Relaxed structures: Pnma BaBr2(100) on Ia-3 In2O3(100)

2 cells of BaBr2(100) on 1 of In2O3(100), with [001] along [001]; the film is strained by +2.8% and +2.3% in the plane and −2.5% along its normal. The learned potential PET-MAD placed the film on the substrate, for up to three pairs of terminations. DFT then relaxed up to 6 Å on each side of the interface, with the rest of the substrate held and the rest of the film rigid, and the same atoms of each slab alone.

The interface (20 Ba, 40 Br, 64 In and 96 O atoms), relaxed in r2SCAN+rVV10:
220
Lattice="10.1503 0 0 0 10.1503 0 0 0 56" pbc="T T F"
O 6.409 3.886 6.521
O 8.836 6.259 6.52
In 5.575 2.577 7.729
In 9.663 7.572 7.73
In 7.619 5.078 7.752
In 2.544 0 8.281
O 3.721 1.761 8.423
O 1.368 8.387 8.42
O 6.556 1.081 8.787
O 8.963 3.626 8.763
O 6.267 6.527 8.76
O 8.681 9.07 8.784
O 1.162 1.143 9.268
O 3.92 9.009 9.273
O 6.185 3.774 9.371
O 9.039 6.376 9.368
In 7.704 2.471 10.033
In 7.526 7.684 10.031
In 5.189 0.315 10.135
In 10.041 9.839 10.134
In 2.545 2.448 10.184
In 9.93 4.764 10.216
In 5.3 5.39 10.213
In 2.536 7.704 10.185
O 3.901 3.886 11.048
O 1.177 6.267 11.05
O 9.044 1.218 11.134
O 6.186 8.935 11.134
O 3.561 1.08 11.44
O 1.169 3.529 11.387
O 3.909 6.622 11.388
O 1.516 9.072 11.44
O 6.309 1.545 11.591
O 8.54 3.906 11.567
O 6.691 6.246 11.566
O 8.921 8.608 11.591
In 2.538 5.075 12.296
In 7.613 0.001 12.351
In 4.769 2.532 12.654
In 9.796 2.534 12.671
In 0.306 7.62 12.655
In 5.43 7.617 12.67
In 2.538 0 13.014
In 7.613 5.076 13.044
O 1.201 1.568 13.772
O 6.276 3.507 13.772
O 8.949 6.643 13.772
O 3.874 8.582 13.772
O 8.582 1.111 13.862
O 3.507 3.964 13.862
O 1.568 6.186 13.862
O 6.643 9.04 13.862
O 3.964 1.201 14.229
O 9.04 3.874 14.229
O 6.186 6.276 14.229
O 1.111 8.949 14.229
In 0 0.34 15.199
In 2.538 2.538 15.199
In 7.613 2.538 15.199
In 5.075 4.735 15.199
In 0 5.415 15.199
In 2.538 7.613 15.199
In 7.613 7.613 15.199
In 5.075 9.81 15.199
O 6.186 1.201 16.169
O 1.111 3.874 16.169
O 3.964 6.276 16.169
O 9.04 8.949 16.169
O 1.568 1.111 16.535
O 6.643 3.964 16.535
O 8.582 6.186 16.535
O 3.507 9.04 16.535
O 8.949 1.568 16.626
O 3.874 3.507 16.626
O 1.201 6.643 16.626
O 6.276 8.582 16.626
In 7.613 0 17.396
In 2.538 5.075 17.396
In 0.34 2.538 17.736
In 5.415 2.538 17.736
In 4.735 7.613 17.736
In 9.81 7.613 17.736
In 2.538 0 18.077
In 7.613 5.075 18.077
O 3.874 1.568 18.847
O 8.949 3.507 18.847
O 6.276 6.643 18.847
O 1.201 8.582 18.847
O 6.643 1.111 18.937
O 1.568 3.964 18.937
O 3.507 6.186 18.937
O 8.582 9.04 18.937
O 1.111 1.201 19.304
O 6.186 3.874 19.304
O 9.04 6.276 19.304
O 3.964 8.949 19.304
In 5.075 0.34 20.274
In 2.538 2.538 20.274
In 7.613 2.538 20.274
In 0 4.735 20.274
In 5.075 5.415 20.274
In 2.538 7.613 20.274
In 7.613 7.613 20.274
In 0 9.81 20.274
O 9.04 1.201 21.244
O 3.964 3.874 21.244
O 1.111 6.276 21.244
O 6.186 8.949 21.244
O 3.507 1.111 21.611
O 8.582 3.964 21.611
O 6.643 6.186 21.611
O 1.568 9.04 21.611
O 6.276 1.568 21.701
O 1.201 3.507 21.701
O 3.874 6.643 21.701
O 8.949 8.582 21.701
In 7.618 0.009 22.449
In 2.539 5.074 22.44
In 4.721 2.523 22.812
In 9.847 2.527 22.83
In 0.354 7.626 22.806
In 5.378 7.623 22.815
In 2.53 0.006 23.149
In 7.61 5.065 23.182
O 1.236 1.568 23.925
O 3.471 3.915 23.931
O 1.603 6.238 23.931
O 3.832 8.584 23.905
O 8.639 1.09 23.991
O 6.595 9.066 23.952
O 6.253 3.509 24.078
O 8.988 6.62 24.071
O 3.987 1.194 24.35
O 8.991 3.895 24.439
O 6.231 6.247 24.411
O 1.067 8.964 24.352
In 7.638 7.751 25.222
In 7.611 2.409 25.289
In 4.891 4.759 25.267
In 0.207 5.383 25.284
In 0.076 0.352 25.408
In 2.414 7.7 25.438
In 5.003 9.802 25.36
In 2.646 2.454 25.461
O 6.283 1.091 26.218
O 1.158 3.817 26.197
O 3.892 6.318 26.177
O 8.945 9.038 26.252
O 1.531 1.108 26.729
O 3.926 3.61 26.725
O 1.177 6.54 26.75
O 6.297 8.382 26.711
O 3.52 9.073 26.687
O 8.895 1.714 26.861
In 7.603 10.145 27.357
In 2.596 5.087 27.619
In 4.608 7.633 27.669
In 0.469 2.557 27.763
O 1.419 3.917 28.979
O 3.908 6.314 29.037
Br 6.803 3.745 29.121
Br 6.547 9.3 29.585
Br 9.535 1.268 30.07
Br 9.079 6.662 30.465
Ba 5.641 6.211 30.878
Ba 0.705 4.093 31.283
Ba 6.222 1.657 31.457
Ba 0.779 8.967 31.562
Br 3.871 3.788 32.024
Br 3.964 9.162 31.97
Br 8.043 3.88 33.109
Br 8.087 9.258 33.146
Br 1.347 1.434 33.541
Br 1.483 6.512 33.602
Br 5.463 6.521 34.322
Br 5.43 1.461 34.577
Ba 8.632 1.46 35.28
Ba 3.557 4.001 35.334
Ba 8.632 6.535 35.28
Ba 3.557 9.076 35.334
Br 0.383 3.999 36.124
Br 0.383 9.075 36.124
Br 6.472 3.998 37.109
Br 6.472 9.073 37.109
Br 3.01 1.479 37.52
Br 3.01 6.554 37.52
Br 9.097 1.467 38.506
Br 9.097 6.543 38.506
Ba 5.923 1.475 39.3
Ba 5.923 6.55 39.3
Ba 0.848 4.009 39.35
Ba 0.848 9.084 39.35
Br 4.021 4.007 40.145
Br 4.021 9.082 40.145
Br 8.085 4.01 41.129
Br 8.085 9.085 41.129
Br 1.391 1.456 41.539
Br 1.391 6.531 41.539
Br 5.457 1.464 42.525
Br 5.457 6.539 42.525
Ba 8.632 1.46 43.318
Ba 8.632 6.535 43.318
Ba 3.557 4.001 43.372
Ba 3.557 9.076 43.372
Br 0.385 3.997 44.248
Br 0.385 9.072 44.248
Br 6.454 4.002 45.06
Br 6.454 9.077 45.06
Br 3.005 1.464 45.553
Br 3.005 6.539 45.553
Br 8.96 1.461 46.659
Br 8.96 6.536 46.659
Ba 5.805 1.463 47.147
Ba 5.805 6.538 47.147
Ba 1.105 3.993 47.564
Ba 1.105 9.068 47.564
Br 4.445 4 48.504
Br 4.445 9.075 48.504
Br 1.268 1.458 49.396
Br 1.268 6.533 49.396

The strained slab of Pnma BaBr2(100) alone (20 Ba and 40 Br atoms), relaxed in r2SCAN+rVV10:
60
Lattice="10.1503 0 0 0 10.1503 0 0 0 33.6" pbc="T T F"
Br 6.58 3.99 6.774
Br 6.58 9.065 6.774
Br 9.53 1.449 7.676
Br 9.53 6.524 7.676
Ba 6.251 1.452 8.578
Ba 6.251 6.527 8.578
Ba 0.718 3.987 8.987
Ba 0.718 9.062 8.987
Br 3.899 3.987 9.416
Br 3.899 9.062 9.416
Br 8.068 3.985 10.587
Br 8.068 9.06 10.587
Br 1.415 1.448 11.072
Br 1.415 6.524 11.072
Br 5.474 1.449 11.857
Br 5.474 6.524 11.857
Ba 8.646 1.447 12.735
Ba 8.646 6.522 12.735
Ba 3.571 3.988 12.789
Ba 3.571 9.063 12.789
Br 0.396 3.986 13.579
Br 0.396 9.061 13.579
Br 6.486 3.985 14.564
Br 6.486 9.06 14.564
Br 3.024 1.466 14.975
Br 3.024 6.541 14.975
Br 9.111 1.454 15.96
Br 9.111 6.529 15.96
Ba 5.936 1.462 16.754
Ba 0.861 3.996 16.805
Ba 5.936 6.537 16.754
Ba 0.861 9.071 16.805
Br 4.035 3.993 17.599
Br 4.035 9.069 17.599
Br 8.099 3.997 18.584
Br 8.099 9.072 18.584
Br 1.405 1.442 18.994
Br 1.405 6.517 18.994
Br 5.471 1.451 19.98
Br 5.471 6.526 19.98
Ba 8.646 1.447 20.772
Ba 3.571 3.988 20.827
Ba 8.646 6.522 20.772
Ba 3.571 9.063 20.827
Br 0.399 3.984 21.702
Br 0.399 9.059 21.702
Br 6.468 3.989 22.515
Br 6.468 9.064 22.515
Br 3.019 1.45 23.008
Br 3.019 6.525 23.008
Br 8.974 1.447 24.114
Br 8.974 6.523 24.114
Ba 5.819 1.449 24.602
Ba 5.819 6.524 24.602
Ba 1.119 3.98 25.019
Ba 1.119 9.055 25.019
Br 4.459 3.986 25.958
Br 4.459 9.062 25.958
Br 1.282 1.444 26.85
Br 1.282 6.519 26.85
